Relaxed structures: Fm-3m NaBr(100) on Immm Sr2PdO3(001)

5 cells of NaBr(100) on 6 of Sr2PdO3(001), with [011] along [010]; the film is strained by +1.4% and −4.1% in the plane and +0.7% along its normal. The learned potential PET-MAD placed the film on the substrate, for up to three pairs of terminations. DFT then relaxed up to 6 Å on each side of the interface, with the rest of the substrate held and the rest of the film rigid, and the same atoms of each slab alone.

The interface (35 Br, 35 Na, 72 O, 24 Pd and 48 Sr atoms), relaxed in r2SCAN+rVV10:
214
Lattice="0 3.9924 0 -21.1102 0 0 0 0 57.6" pbc="T T F"
O -19.349 1.996 6.874
O -15.831 1.996 6.874
O -12.312 1.996 6.874
O -8.794 1.996 6.874
O -5.276 1.996 6.874
O -1.757 1.996 6.874
Sr -17.595 3.991 7.013
Sr -14.077 3.991 7.013
Sr -10.558 3.991 7.013
Sr -7.04 3.991 7.013
Sr -3.522 3.991 7.013
Sr -0.003 3.991 7.013
O -19.357 3.991 8.83
O -15.839 3.991 8.83
O -12.321 3.991 8.83
O -8.802 3.991 8.83
O -5.284 3.991 8.83
O -1.766 3.991 8.83
Pd -19.349 1.994 8.912
Pd -15.83 1.994 8.912
Pd -12.312 1.994 8.912
Pd -8.794 1.994 8.912
Pd -5.275 1.994 8.912
Pd -1.757 1.994 8.912
Sr -17.594 3.992 10.776
Sr -14.076 3.992 10.776
Sr -10.558 3.992 10.776
Sr -7.039 3.992 10.776
Sr -3.521 3.992 10.776
Sr -0.003 3.992 10.776
O -19.35 1.995 10.961
O -15.831 1.995 10.961
O -12.313 1.995 10.961
O -8.795 1.995 10.961
O -5.276 1.995 10.961
O -1.758 1.995 10.961
O -17.592 0 13.24
O -14.073 0 13.24
O -10.555 0 13.24
O -7.037 0 13.24
O -3.518 0 13.24
O 0 0 13.24
Sr -19.351 1.996 13.41
Sr -15.833 1.996 13.41
Sr -12.314 1.996 13.41
Sr -8.796 1.996 13.41
Sr -5.277 1.996 13.41
Sr -1.759 1.996 13.41
Pd -17.592 0 15.289
Pd -14.073 0 15.289
Pd -10.555 0 15.289
Pd -7.037 0 15.289
Pd -3.518 0 15.289
Pd 0 0 15.289
O -17.592 1.996 15.289
O -14.073 1.996 15.289
O -10.555 1.996 15.289
O -7.037 1.996 15.289
O -3.518 1.996 15.289
O 0 1.996 15.289
Sr -19.351 1.996 17.168
Sr -15.833 1.996 17.168
Sr -12.314 1.996 17.168
Sr -8.796 1.996 17.168
Sr -5.277 1.996 17.168
Sr -1.759 1.996 17.168
O -17.592 0 17.338
O -14.073 0 17.338
O -10.555 0 17.338
O -7.037 0 17.338
O -3.518 0 17.338
O 0 0 17.338
O -19.351 1.996 19.63
O -15.833 1.996 19.63
O -12.314 1.996 19.63
O -8.796 1.996 19.63
O -5.277 1.996 19.63
O -1.759 1.996 19.63
Sr -17.592 0 19.799
Sr -14.073 0 19.799
Sr -10.555 0 19.799
Sr -7.037 0 19.799
Sr -3.518 0 19.799
Sr 0 0 19.799
O -19.351 0 21.679
O -15.833 0 21.679
O -12.314 0 21.679
O -8.796 0 21.679
O -5.277 0 21.679
O -1.759 0 21.679
Pd -19.351 1.996 21.679
Pd -15.833 1.996 21.679
Pd -12.314 1.996 21.679
Pd -8.796 1.996 21.679
Pd -5.277 1.996 21.679
Pd -1.759 1.996 21.679
Sr -17.592 0 23.558
Sr -14.073 0 23.558
Sr -10.555 0 23.558
Sr -7.037 0 23.558
Sr -3.518 0 23.558
Sr 0 0 23.558
O -19.351 1.996 23.728
O -15.833 1.996 23.728
O -12.314 1.996 23.728
O -8.796 1.996 23.728
O -5.277 1.996 23.728
O -1.759 1.996 23.728
O -17.602 0.001 25.946
O -21.098 0.001 25.967
O -14.094 0.001 26.029
O -3.497 0 26.048
O -10.582 0 26.06
O -7.06 0 26.064
Sr -19.345 1.997 26.141
Sr -15.836 1.997 26.16
Sr -12.32 1.997 26.197
Sr -8.789 1.997 26.21
Sr -5.257 1.997 26.212
Sr -1.741 1.997 26.172
Pd -21.014 0.001 28.018
Pd -17.655 0.001 27.992
O -17.556 1.997 28.026
O -0.022 1.997 28.037
Pd -14.206 0.001 28.091
Pd -10.658 0.001 28.126
Pd -7.072 0.001 28.127
Pd -3.383 0.001 28.111
O -14.014 1.997 28.075
O -10.463 1.997 28.113
O -6.929 1.997 28.13
O -3.554 1.997 28.091
Sr -19.319 1.997 29.897
Sr -15.942 1.997 29.898
Sr -5.188 1.997 29.949
Sr -1.623 1.997 29.914
O -20.997 0.001 30.044
O -17.658 0.001 30.006
Sr -12.414 1.997 29.95
Sr -8.798 1.997 29.958
O -14.259 0.001 30.153
O -10.682 0.001 30.191
O -7.026 0.001 30.192
O -3.349 0.001 30.176
Na -10.901 0.002 32.583
Na -6.888 0.002 32.587
Na -2.809 0.002 32.598
Na -15.028 0.002 32.65
Br -17.338 1.999 32.832
Na -19.531 0.002 32.918
Br -0.555 1.998 32.891
Br -13.003 1.998 32.98
Br -8.901 1.998 33.017
Br -4.821 1.998 33.001
Br -19.483 0.003 35.819
Br -15.234 0.003 35.771
Br -11.016 0.003 35.839
Br -6.827 0.003 35.843
Br -2.621 0.003 35.795
Na -17.33 2 35.828
Na -13.099 2 35.893
Na -8.919 2 35.918
Na -4.742 1.999 35.906
Na -0.538 1.999 35.856
Na -19.481 0.004 38.809
Na -15.259 0.004 38.809
Na -11.037 0.004 38.809
Na -6.815 0.004 38.809
Na -2.593 0.004 38.809
Br -17.37 2 38.809
Br -13.148 2 38.809
Br -8.926 2 38.809
Br -4.704 2 38.809
Br -0.482 2 38.809
Br -19.481 0.004 41.774
Br -15.259 0.004 41.774
Br -11.037 0.004 41.774
Br -6.815 0.004 41.774
Br -2.593 0.004 41.774
Na -17.37 2 41.774
Na -13.148 2 41.774
Na -8.926 2 41.774
Na -4.704 2 41.774
Na -0.482 2 41.774
Na -19.481 0.004 44.74
Na -15.259 0.004 44.74
Na -11.037 0.004 44.74
Na -6.815 0.004 44.74
Na -2.593 0.004 44.74
Br -17.37 2 44.74
Br -13.148 2 44.74
Br -8.926 2 44.74
Br -4.704 2 44.74
Br -0.482 2 44.74
Br -19.479 0.001 47.685
Br -15.257 0.001 47.685
Br -11.035 0.001 47.685
Br -6.813 0.001 47.685
Br -2.591 0.001 47.685
Na -17.362 2.002 47.725
Na -13.14 2.002 47.725
Na -8.918 2.002 47.725
Na -4.695 2.002 47.725
Na -0.473 2.002 47.725
Na -19.478 0.001 50.596
Na -15.256 0.001 50.596
Na -11.034 0.001 50.596
Na -6.812 0.001 50.596
Na -2.59 0.001 50.596
Br -17.368 1.995 50.735
Br -13.145 1.995 50.735
Br -8.924 1.995 50.735
Br -4.702 1.995 50.735
Br -0.479 1.995 50.735

The strained slab of Fm-3m NaBr(100) alone (35 Br and 35 Na atoms), relaxed in r2SCAN+rVV10:
70
Lattice="0 3.9924 0 -21.1102 0 0 0 0 32" pbc="T T F"
Br -17.376 1.996 7.045
Br -13.152 1.996 7.043
Br -8.932 1.994 7.042
Br -4.712 1.994 7.044
Br -0.489 1.995 7.043
Na -19.486 0.001 7.187
Na -15.264 0.001 7.183
Na -11.041 0 7.185
Na -2.599 0.002 7.186
Na -6.824 3.992 7.187
Na -17.379 1.992 10.041
Na -13.155 1.994 10.04
Na -8.934 1.993 10.047
Na -4.711 1.993 10.037
Na -0.489 1.993 10.042
Br -19.489 3.989 10.086
Br -15.266 3.988 10.086
Br -11.045 3.988 10.088
Br -6.825 3.988 10.088
Br -2.601 3.989 10.087
Na -19.49 0.003 13.032
Na -15.268 0.003 13.032
Na -11.046 0.003 13.032
Na -6.824 0.003 13.032
Na -2.601 0.003 13.032
Br -17.379 1.999 13.032
Br -13.157 1.999 13.032
Br -8.935 1.999 13.032
Br -4.713 1.999 13.032
Br -0.49 1.999 13.032
Br -19.49 0.003 15.997
Br -15.268 0.003 15.997
Br -11.046 0.003 15.997
Br -6.824 0.003 15.997
Br -2.601 0.003 15.997
Na -17.379 1.999 15.997
Na -13.157 1.999 15.997
Na -8.935 1.999 15.997
Na -4.713 1.999 15.997
Na -0.49 1.999 15.997
Na -19.49 0.003 18.962
Na -15.268 0.003 18.962
Na -11.046 0.003 18.962
Na -6.824 0.003 18.962
Na -2.601 0.003 18.962
Br -17.379 1.999 18.962
Br -13.157 1.999 18.962
Br -8.935 1.999 18.962
Br -4.713 1.999 18.962
Br -0.49 1.999 18.962
Na -17.37 2 21.948
Na -13.148 2 21.948
Na -8.926 2 21.948
Na -4.704 2 21.948
Na -0.482 2 21.948
Br -19.488 3.992 21.908
Br -15.266 3.992 21.908
Br -11.044 3.992 21.908
Br -6.822 3.992 21.908
Br -2.6 3.992 21.908
Na -19.487 0 24.819
Na -15.265 0 24.819
Na -11.043 0 24.819
Na -6.82 0 24.819
Na -2.599 0 24.819
Br -17.376 1.994 24.958
Br -13.154 1.994 24.958
Br -8.932 1.994 24.958
Br -4.71 1.994 24.958
Br -0.488 1.994 24.958
